Relaxed crystal structures

CoMn2F6 (Immm), relaxed in r2SCAN+U:
{"group": "Immm", "cell": {"a": 3.616, "b": 10.834, "c": 5.115}, "sites": [["Co", "2a", 0, 0, 0], ["Mn", "4g", 0, 0.3345, 0], ["F", "4j", 0.5, 0, 0.2424], ["F", "8l", 0, 0.1635, 0.2461]]}

CoMn2F6 (C2/c), relaxed in r2SCAN+U:
{"group": "C2/c", "cell": {"a": 11.42, "b": 5.153, "c": 7.623, "beta": 111.37}, "sites": [["Co", "4e", 0, 0.0365, 0.25], ["Mn", "8f", 0.1687, 0.4922, 0.0696], ["F", "8f", 0.0142, 0.2513, 0.4755], ["F", "8f", 0.1465, 0.2045, 0.8529], ["F", "8f", 0.1881, 0.2907, 0.3221]]}

CoMn2F6 (C2/c), relaxed in r2SCAN+U:
{"group": "C2/c", "cell": {"a": 6.252, "b": 10.84, "c": 6.259, "beta": 109.41}, "sites": [["Co", "4e", 0, 0.0818, 0.25], ["Mn", "4e", 0, 0.4164, 0.25], ["Mn", "4e", 0, 0.7511, 0.25], ["F", "8f", 0.1204, 0.0809, 0.6218], ["F", "8f", 0.1224, 0.2473, 0.1263], ["F", "8f", 0.1329, 0.4173, 0.6274]]}

CoMn2F6 (P-1), relaxed in r2SCAN+U:
{"group": "P-1", "cell": {"a": 9.069, "b": 4.765, "c": 5.851, "alpha": 89.98, "beta": 63.53, "gamma": 89.18}, "sites": [["Co", "2i", 0.1651, -0.0006, 0.0377], ["Mn", "2i", 0.1617, 0.5057, 0.5507], ["Mn", "1f", 0.5, 0, 0.5], ["Mn", "1e", 0.5, 0.5, 0], ["F", "2i", 0.0609, 0.2648, 0.3411], ["F", "2i", 0.0506, 0.2218, 0.8537], ["F", "2i", 0.2734, 0.739, 0.1956], ["F", "2i", 0.2755, 0.777, 0.7011], ["F", "2i", 0.3901, 0.2919, 0.3551], ["F", "2i", 0.3837, 0.2137, 0.8598]]}
